Relaxed structures from a DFT study of randomly placed Si vacancies in NiSi2 (Fm-3m); 5.8 per 100 lattice sites, or 9% of the Si sites

They can include metastable forms, forms that only their symmetry keeps from distorting, and reference structures, such as a clean host or a free molecule. Many lattices were held, and may come from another functional. Learned potentials proposed many of the starting structures, and made any amorphous part.

A periodic cell (69 Ni and 126 Si atoms), relaxed in PBEsol with the lattice free:
195
Lattice="5.3394 -8.0037 7.9913 -10.6821 -8.0105 -2.6682 8.0087 -8.0105 -10.6616" pbc="T T T"
Si -1.314 -14.722 -11.974
Ni -2.669 -13.419 -10.714
Ni 2.645 -13.352 -10.653
Ni 5.357 -10.666 -10.672
Ni 0.017 -16.036 -10.646
Si 4.014 -14.663 -9.396
Si 1.281 -12.011 -9.355
Si 4.012 -12.018 -9.397
Si 3.998 -9.376 -9.374
Si -1.325 -17.378 -9.334
Si 1.354 -17.36 -9.332
Si 1.323 -14.663 -9.329
Si -3.998 -14.636 -9.334
Si -1.331 -14.619 -9.319
Si 6.672 -9.351 -9.34
Ni 0.025 -18.683 -7.977
Ni -2.653 -16.035 -7.978
Ni 2.7 -16.014 -8.016
Ni -5.345 -13.377 -7.988
Ni 0.03 -13.367 -7.953
Ni 5.341 -13.374 -8.011
Ni 2.678 -10.674 -7.995
Ni 5.297 -8.01 -8.016
Ni -2.721 -10.618 -7.944
Ni 7.948 -10.613 -7.941
Si 9.333 -12.085 -6.755
Si 1.362 -20.036 -6.654
Si -1.33 -17.364 -6.65
Si 4.031 -17.356 -6.662
Si 1.356 -17.339 -6.664
Si -4.005 -14.655 -6.674
Si 1.353 -14.691 -6.671
Si 4.06 -14.702 -6.675
Si 6.785 -14.71 -6.697
Si -1.352 -14.619 -6.666
Si -6.752 -11.966 -6.667
Si -4.057 -11.958 -6.722
Si 1.3 -11.975 -6.674
Si 4.013 -12.018 -6.715
Si 6.677 -12.024 -6.695
Si -1.346 -11.911 -6.715
Si 1.256 -9.337 -6.658
Si 3.954 -9.324 -6.67
Si 6.648 -9.287 -6.655
Si 4.01 -6.648 -6.666
Si -4.046 -9.314 -6.641
Ni 2.695 -13.351 -5.357
Ni 2.685 -18.681 -5.348
Ni -0.006 -16.008 -5.331
Ni 5.376 -16.046 -5.329
Ni -2.696 -13.337 -5.309
Ni 7.959 -13.313 -5.307
Ni -5.371 -10.688 -5.316
Ni 0.027 -10.682 -5.262
Ni 5.318 -10.662 -5.344
Ni -2.731 -7.951 -5.309
Ni 2.662 -7.986 -5.319
Si 6.741 -20.03 -4.065
Si 6.772 -17.424 -4.075
Si 9.38 -17.411 -4.093
Si 9.366 -14.706 -4.127
Si -1.384 -9.304 -4.062
Si 1.348 -17.374 -3.986
Si 4.009 -17.363 -3.965
Si -1.336 -17.346 -3.97
Si -4.025 -14.674 -4.004
Si -1.362 -14.681 -3.992
Si 1.332 -14.661 -4.005
Si 4.022 -14.699 -4.009
Si 6.688 -14.685 -4.017
Si 12.037 -14.677 -4.016
Si -6.733 -11.997 -4.014
Si -4.036 -11.974 -4.028
Si -1.359 -11.985 -4.004
Si 1.332 -12.026 -3.988
Si 3.988 -11.997 -4.006
Si 6.666 -11.999 -3.998
Si 9.346 -12.028 -4.049
Si -9.308 -9.374 -4.015
Si -6.662 -9.309 -4.047
Si -4.038 -9.3 -4.037
Si 1.293 -9.275 -3.965
Si 3.976 -9.324 -4.001
Si 6.677 -9.345 -3.999
Si -1.381 -6.637 -4.028
Si 1.283 -6.589 -3.984
Si 3.972 -6.616 -3.986
Si 1.357 -20.02 -3.94
Si 4.026 -20.036 -3.924
Ni -0.002 -18.66 -2.681
Ni 5.393 -18.652 -2.739
Ni -2.703 -16.033 -2.683
Ni 2.651 -15.995 -2.696
Ni 8.023 -16.032 -2.716
Ni -0.02 -13.361 -2.663
Ni -5.348 -13.347 -2.69
Ni 5.326 -13.332 -2.671
Ni 10.681 -13.344 -2.698
Ni -7.981 -10.654 -2.666
Ni -2.703 -10.681 -2.67
Ni 2.654 -10.667 -2.676
Ni -10.668 -8.008 -2.659
Ni -5.34 -7.989 -2.666
Ni 5.34 -8.017 -2.678
Ni -2.684 -5.308 -2.727
Ni 8.005 -10.687 -2.639
Ni -0.037 -7.968 -2.644
Ni 2.658 -5.378 -2.618
Si 6.697 -14.684 -1.374
Si 9.34 -14.679 -1.403
Si -6.668 -9.34 -1.362
Si -3.998 -9.284 -1.355
Si -4 -6.602 -1.381
Si -1.41 -6.615 -1.369
Si -1.364 -4.008 -1.375
Si -1.326 -17.359 -1.269
Si 1.318 -17.377 -1.284
Si 4.011 -17.436 -1.279
Si 6.66 -17.368 -1.35
Si -4.052 -14.712 -1.336
Si -1.373 -14.69 -1.303
Si 1.302 -14.727 -1.316
Si 3.993 -14.73 -1.334
Si 12 -14.679 -1.339
Si -6.713 -11.996 -1.346
Si -4.03 -12.014 -1.334
Si -1.369 -12.027 -1.256
Si 1.305 -12.003 -1.301
Si 3.975 -12.021 -1.329
Si 6.656 -12.014 -1.292
Si 9.393 -12.015 -1.323
Si -9.344 -9.429 -1.321
Si 6.637 -9.362 -1.303
Si -1.343 -9.349 -1.345
Si 1.308 -9.317 -1.274
Si 3.972 -9.344 -1.308
Si -6.661 -6.663 -1.339
Si 1.31 -6.659 -1.26
Si 3.984 -6.686 -1.327
Si 1.318 -4.009 -1.287
Ni 5.384 -15.985 -0.055
Ni 2.657 -13.376 -0.063
Ni -0.045 -15.98 0.019
Ni -2.733 -13.394 -0.024
Ni 8.03 -13.352 -0.043
Ni -0.012 -10.678 -0.049
Ni 5.285 -10.695 0.026
Ni -5.309 -10.643 -0.004
Ni -2.656 -8.002 -0.008
Ni 2.681 -8.011 -0.008
Ni -0.05 -5.345 -0.022
Si 3.981 -14.758 1.313
Si -4.029 -14.741 1.313
Si 1.314 -14.654 1.348
Si 6.667 -14.672 1.319
Si -6.644 -12.014 1.319
Si -3.911 -12.012 1.341
Si -3.928 -9.361 1.328
Si -1.276 -9.415 1.323
Si -1.279 -6.709 1.326
Si 3.951 -6.676 1.338
Si -1.282 -3.996 1.317
Si -1.294 -14.556 1.391
Si 3.909 -12.058 1.375
Si 1.245 -11.997 1.356
Si 6.694 -12.027 1.375
Si 9.387 -11.993 1.357
Si 3.814 -9.422 1.402
Si 6.636 -9.365 1.364
Si 1.337 -6.624 1.405
Ni 5.337 -13.363 2.599
Ni 8.001 -10.678 2.615
Ni 0.008 -8.034 2.633
Ni 5.282 -8.037 2.643
Ni -2.669 -15.973 2.668
Ni -5.304 -13.342 2.667
Ni -2.674 -10.66 2.716
Ni 2.739 -5.301 2.657
Ni 0.145 -13.378 2.79
Ni 2.595 -10.825 2.802
Si -1.285 -12.058 3.939
Si -3.98 -14.69 3.994
Si -1.286 -14.669 3.973
Si -3.956 -12.021 4.013
Si 4.094 -12.044 4.014
Si -1.242 -9.38 3.96
Si 4.008 -9.409 3.99
Si 6.751 -9.387 3.998
Si 1.393 -9.264 3.95
Si 3.96 -6.669 3.987
Ni 0.081 -10.733 5.239
Ni -2.698 -13.376 5.34
Ni 5.381 -10.672 5.332
Ni 2.758 -8.025 5.352
Si 4.044 -9.373 6.656

A periodic cell (69 Ni and 126 Si atoms), relaxed in PBEsol with the lattice free:
195
Lattice="7.9903 8.0192 -5.3549 -10.6465 7.9992 -2.6966 0.0201 7.9886 13.3713" pbc="T T T"
Si -1.308 14.652 -6.756
Si -3.994 14.691 -6.724
Ni -0.004 10.63 -5.373
Ni -2.649 13.359 -5.373
Si -3.977 9.352 -4.051
Si -1.276 12.004 -4.108
Si 1.37 11.968 -4.124
Si -1.324 14.688 -4.056
Si 1.346 14.684 -4.063
Si 3.999 6.713 -4.006
Si -1.268 9.312 -4.03
Si 1.405 9.322 -3.969
Si 6.582 9.345 -4.013
Si -6.65 11.997 -4.032
Si -3.969 12.012 -4.048
Si 3.998 11.992 -4.045
Si -3.998 14.66 -4.037
Ni 2.673 5.319 -2.655
Ni -0.02 7.932 -2.712
Ni -5.291 8.029 -2.699
Ni 5.345 7.977 -2.662
Ni -7.985 10.661 -2.686
Ni -2.621 10.678 -2.72
Ni 2.709 10.709 -2.733
Ni -5.315 13.311 -2.697
Ni 0.013 13.353 -2.723
Ni -2.685 15.993 -2.706
Si -6.645 6.599 -1.408
Si -3.989 6.677 -1.354
Si -9.356 9.334 -1.38
Si -6.64 9.316 -1.374
Si -3.93 9.334 -1.363
Si -1.206 9.334 -1.355
Si 1.36 11.931 -1.41
Si -3.969 11.998 -1.362
Si -1.293 12.004 -1.374
Si 4.002 11.964 -1.361
Si -1.334 14.671 -1.378
Si 1.336 14.657 -1.366
Si -1.378 17.357 -1.352
Si -4.07 3.952 -1.35
Si -1.371 4.009 -1.332
Si 1.319 4.006 -1.343
Si -1.317 6.662 -1.34
Si 1.342 6.729 -1.318
Si 3.988 6.708 -1.313
Si 3.916 9.349 -1.326
Si 6.576 9.347 -1.335
Si -6.656 12.029 -1.33
Si -4.037 14.685 -1.333
Si -4.089 17.337 -1.346
Ni 0.002 0.003 -0.003
Ni -2.645 2.689 0.001
Ni -0.003 5.326 0.016
Ni -5.287 5.387 -0.006
Ni -7.987 8.016 -0.038
Ni -2.628 8.014 0.003
Ni 2.667 7.978 0.003
Ni -5.299 10.652 -0.03
Ni 0.005 10.72 -0.011
Ni 5.349 10.71 -0.006
Ni -2.65 13.339 -0.021
Ni 2.672 13.35 -0.039
Ni -5.314 15.982 0.01
Ni -0.009 16.008 -0.049
Ni -2.685 18.655 -0.037
Si -3.97 6.663 1.334
Si -9.335 9.328 1.327
Si -3.969 9.334 1.333
Si -1.228 9.347 1.332
Si -6.656 9.355 1.316
Si 1.427 9.36 1.33
Si -4.003 12.016 1.327
Si -1.318 12.008 1.32
Si 1.359 11.984 1.318
Si 4.012 11.972 1.333
Si -6.666 12.053 1.347
Si -1.358 14.713 1.313
Si 1.32 14.673 1.291
Si 3.998 14.677 1.342
Si -4.049 17.346 1.3
Si -1.33 17.423 1.328
Si 1.313 17.388 1.319
Si -1.346 3.987 1.35
Si 1.325 3.997 1.352
Si -1.299 6.684 1.35
Si 1.362 6.714 1.36
Si 3.98 6.729 1.391
Si -9.305 12.04 1.36
Si 6.662 12.009 1.353
Si -4.066 14.67 1.35
Ni -0.012 13.365 2.648
Ni -2.66 16.011 2.645
Ni 2.592 15.988 2.627
Ni -2.646 21.379 2.621
Ni -0.006 2.668 2.704
Ni 2.638 5.305 2.671
Ni -2.635 5.364 2.689
Ni -5.319 8.014 2.674
Ni 0.009 7.994 2.667
Ni -8.004 10.638 2.659
Ni -2.655 10.664 2.664
Ni 2.676 10.738 2.675
Ni -5.298 13.28 2.677
Ni 5.353 13.384 2.665
Ni 0.037 18.651 2.665
Si -6.644 17.324 3.933
Si -1.326 4.013 4.042
Si -3.967 6.671 4.02
Si -1.254 6.687 4.029
Si 1.409 6.742 4.05
Si -3.944 9.32 4.046
Si -1.237 9.331 4.023
Si 3.903 9.288 3.972
Si -6.657 9.36 4.009
Si -6.67 12.045 4.037
Si -4 12.005 4.022
Si -1.301 11.989 3.994
Si 1.349 11.96 4.003
Si 4.038 11.998 3.982
Si 6.728 12.034 4.007
Si 1.353 14.649 4.009
Si -4.048 14.666 3.98
Si -1.353 14.7 3.988
Si 6.745 14.725 3.99
Si 4.009 14.769 3.999
Si -3.999 17.341 3.96
Si -1.295 17.374 3.99
Si 1.354 17.35 4.028
Si -3.873 19.996 3.958
Si -9.301 12.019 4.09
Ni -5.3 10.63 5.337
Ni 5.35 10.712 5.336
Ni -7.989 13.313 5.346
Ni -2.634 13.325 5.322
Ni 2.704 13.337 5.342
Ni -5.316 16.022 5.273
Ni -2.69 18.592 5.346
Ni 2.696 18.622 5.32
Ni 0.016 21.373 5.287
Ni 0.002 5.331 5.378
Ni 2.759 7.92 5.419
Ni -2.628 7.983 5.366
Ni 0.009 10.691 5.353
Ni 0.002 15.949 5.351
Ni 5.374 15.986 5.358
Si 1.4 9.311 6.63
Si -4.057 14.673 6.629
Si -6.701 17.302 6.608
Si -4.051 17.29 6.647
Si -1.297 17.341 6.646
Si -3.907 19.997 6.634
Si -1.227 19.963 6.562
Si -1.263 6.692 6.719
Si 1.413 6.683 6.74
Si -1.302 9.363 6.708
Si -4.034 12.005 6.672
Si -1.323 11.999 6.676
Si 1.349 11.987 6.663
Si 4.059 12.008 6.666
Si -6.71 12.06 6.732
Si -9.245 14.7 6.652
Si -1.347 14.652 6.678
Si 1.353 14.667 6.681
Si 4.036 14.686 6.68
Si 6.708 14.65 6.673
Si 4.011 17.332 6.706
Si 1.395 17.35 6.696
Si -3.987 9.317 6.771
Ni 0.028 8.062 8.012
Ni -2.669 10.714 7.999
Ni 2.705 10.722 7.966
Ni -5.281 13.346 8.005
Ni 0.006 13.331 8.012
Ni 5.367 13.319 8.024
Ni 2.676 15.944 8.008
Ni -7.932 16.013 8.001
Ni -2.651 16.004 7.997
Ni -5.276 18.7 7.994
Si 1.347 11.923 9.349
Si 4.008 11.987 9.345
Si -9.27 14.63 9.267
Si -6.64 14.64 9.297
Si -3.983 14.639 9.322
Si -1.331 14.65 9.337
Si -6.629 17.323 9.292
Si -1.338 9.345 9.359
Si -4.033 11.944 9.372
Si -6.666 11.978 9.382
Si -1.329 11.962 9.356
Si 1.375 14.634 9.361
Ni -0.013 10.688 10.731
Ni -2.65 13.332 10.689
Si 1.345 9.296 11.947
Si -1.337 9.323 12.024

A periodic cell (69 Ni and 126 Si atoms), relaxed in PBEsol with the lattice free:
195
Lattice="-2.6782 -13.4054 -0.0029 -10.6497 2.6667 -7.9795 5.3285 -2.6784 -13.308" pbc="T T T"
Ni -7.957 -13.367 -21.261
Si -6.61 -12.092 -19.962
Si -6.659 -9.403 -19.992
Si -6.652 -6.726 -20.011
Si -6.664 -4.037 -19.98
Si -3.99 -1.362 -19.926
Ni -5.338 -13.414 -18.628
Ni -7.957 -10.762 -18.626
Ni -5.368 -8.106 -18.648
Ni -5.34 -2.724 -18.623
Si -6.641 -12.128 -17.281
Si -4.013 -12.073 -17.31
Si -9.348 -12.046 -17.284
Si -6.662 -9.381 -17.287
Si -3.995 -9.339 -17.286
Si -6.614 -6.713 -17.318
Si -1.382 -6.686 -17.306
Si -3.986 -4.092 -17.291
Si -6.655 -4.048 -17.297
Si -1.32 -4.03 -17.328
Si -6.635 -1.363 -17.333
Si -3.947 -1.383 -17.244
Ni -2.661 -13.354 -15.97
Ni -5.359 -10.73 -15.957
Ni 0.006 -5.377 -15.955
Ni -7.978 -2.679 -15.974
Ni -2.612 -2.731 -16.013
Ni -5.362 0.007 -16.01
Ni -8.007 -8.051 -15.943
Ni -2.611 -8.096 -15.928
Ni -5.372 -5.351 -15.93
Si -9.421 -12.097 -14.65
Si 1.331 -12.08 -14.666
Si -3.997 -9.385 -14.651
Si 1.408 -9.378 -14.655
Si -3.986 -6.694 -14.713
Si -1.327 -6.701 -14.654
Si 1.374 -6.698 -14.664
Si -3.981 -3.962 -14.665
Si -1.287 -4 -14.651
Si -1.409 -1.317 -14.705
Si -1.397 -14.753 -14.646
Si -6.713 -12.149 -14.641
Si -4.022 -12.08 -14.644
Si -1.341 -12.051 -14.643
Si -9.359 -9.404 -14.631
Si -6.676 -9.414 -14.63
Si -1.286 -9.399 -14.6
Si -9.371 -6.707 -14.638
Si -6.658 -6.714 -14.623
Si -6.667 -4.014 -14.623
Si 1.396 -4.004 -14.582
Si -6.583 -1.353 -14.632
Ni -5.321 -13.366 -13.273
Ni -0.027 -13.402 -13.324
Ni 2.623 -10.763 -13.297
Ni -8.017 -10.743 -13.309
Ni -2.671 -10.721 -13.293
Ni -5.334 -8.073 -13.307
Ni 0.021 -8.032 -13.322
Ni -8.008 -5.379 -13.295
Ni -2.651 -5.358 -13.333
Ni 2.681 -5.397 -13.326
Ni -5.343 -2.744 -13.258
Ni -0.019 -2.654 -13.312
Ni -7.963 -0.059 -13.263
Si 1.314 -14.759 -11.994
Si -9.365 -12.085 -11.968
Si -6.689 -12.087 -11.977
Si -4 -12.062 -11.96
Si -1.334 -12.076 -11.961
Si 1.338 -12.099 -11.986
Si -9.347 -9.405 -11.98
Si -6.667 -9.401 -11.968
Si 1.343 -9.359 -11.991
Si -9.311 -6.746 -11.966
Si -4.007 -6.69 -12.032
Si -1.321 -6.703 -11.983
Si 1.341 -6.634 -11.98
Si -3.945 -4.027 -11.969
Si -1.267 -4.025 -11.987
Si 3.964 -4.016 -12.045
Si -6.645 -1.379 -11.962
Si -9.321 -1.345 -11.962
Si -3.994 -1.348 -12.042
Si -1.328 -1.344 -12.002
Si -3.993 -9.392 -11.931
Si -1.319 -9.364 -11.905
Si -6.655 -6.726 -11.893
Si -6.664 -4.058 -11.937
Si -9.333 -4.024 -11.949
Si 1.331 -1.401 -11.948
Ni 0.04 -10.751 -10.691
Ni -10.675 -10.733 -10.658
Ni -8.007 -8.111 -10.658
Ni -2.705 -7.99 -10.7
Ni -10.641 -5.408 -10.698
Ni -5.281 -5.363 -10.679
Ni -2.647 -2.676 -10.651
Ni -2.672 -13.395 -10.643
Ni -5.357 -10.75 -10.649
Ni 2.655 -8.047 -10.643
Ni -0.032 -5.394 -10.622
Ni -7.991 -2.701 -10.615
Ni 2.706 -2.643 -10.621
Ni -5.342 -0.005 -10.637
Si 1.331 -3.992 -9.371
Si -6.706 -12.053 -9.292
Si -4.013 -12.051 -9.295
Si -1.36 -11.955 -9.299
Si 1.337 -12.049 -9.336
Si -11.992 -9.387 -9.312
Si -9.321 -9.411 -9.301
Si -3.922 -9.37 -9.301
Si 1.265 -9.366 -9.309
Si -6.601 -9.322 -9.275
Si -1.372 -6.774 -9.306
Si -9.263 -6.709 -9.322
Si -4.055 -6.72 -9.263
Si 1.324 -6.694 -9.321
Si -9.385 -4.07 -9.279
Si -6.655 -4.125 -9.296
Si -4.001 -4.051 -9.266
Si -1.336 -4.044 -9.312
Si -9.357 -1.373 -9.292
Si -3.998 -1.366 -9.329
Si -6.678 -1.345 -9.29
Si -1.315 -1.343 -9.303
Si 1.336 -1.323 -9.251
Si -9.383 1.335 -9.31
Si -6.698 1.329 -9.254
Ni 0.001 -13.338 -8.022
Ni -8.008 -10.733 -7.99
Ni -10.645 -8.055 -7.991
Ni -8.008 -5.377 -7.96
Ni -2.637 -5.356 -7.979
Ni -10.636 -2.697 -7.95
Ni -5.349 -2.681 -8.033
Ni -0.024 -2.69 -8.002
Ni -8.023 -0.023 -7.983
Ni -2.683 -0.019 -8.009
Ni -2.748 -10.748 -7.94
Ni -5.231 -8.136 -7.877
Ni 0.029 -7.979 -7.939
Si -1.394 -12.104 -6.662
Si -6.665 -9.395 -6.657
Si -1.38 -9.397 -6.749
Si -9.31 -6.719 -6.655
Si -6.609 -6.711 -6.721
Si -4.003 -6.639 -6.658
Si -6.619 -4.03 -6.674
Si 1.336 -3.949 -6.681
Si -4 -1.4 -6.668
Si -6.631 -1.315 -6.661
Si -6.716 -12.086 -6.647
Si -4.046 -12.082 -6.648
Si -9.309 -9.436 -6.641
Si -1.362 -6.696 -6.631
Si 1.345 -6.649 -6.649
Si -9.324 -4.052 -6.58
Si -1.377 -3.983 -6.639
Si -9.314 -1.361 -6.631
Si -1.291 -1.337 -6.631
Ni -2.696 -8.055 -5.36
Ni -7.973 -2.682 -5.36
Ni -2.729 -13.389 -5.284
Ni -5.333 -10.714 -5.345
Ni -0.015 -10.731 -5.319
Ni -8.002 -8.031 -5.315
Ni -5.338 -5.346 -5.31
Ni 0.014 -5.349 -5.318
Ni -2.662 -2.63 -5.284
Ni -5.295 -0.04 -5.313
Si -4.022 -4.004 -4.054
Si -1.36 -12.086 -4.018
Si -6.742 -12.045 -4.016
Si -4.05 -12.044 -3.988
Si -6.663 -9.385 -4.02
Si -3.997 -9.387 -4.045
Si -1.366 -9.37 -4.041
Si -6.662 -6.689 -4.027
Si -3.995 -6.698 -4.028
Si -1.342 -6.705 -3.968
Si -1.345 -4.001 -3.984
Si 1.295 -1.355 -4.045
Si -4.002 -1.34 -3.941
Si -1.332 -1.328 -3.893
Ni -2.66 -10.729 -2.663
Ni -5.335 -8.048 -2.671
Ni -2.675 -5.359 -2.711
Ni -2.709 0.056 -2.685
Ni 0.009 -2.704 -2.648
Si -4.013 -12.134 -1.339
Si -1.309 -9.323 -1.343
Si -1.332 -4.054 -1.342
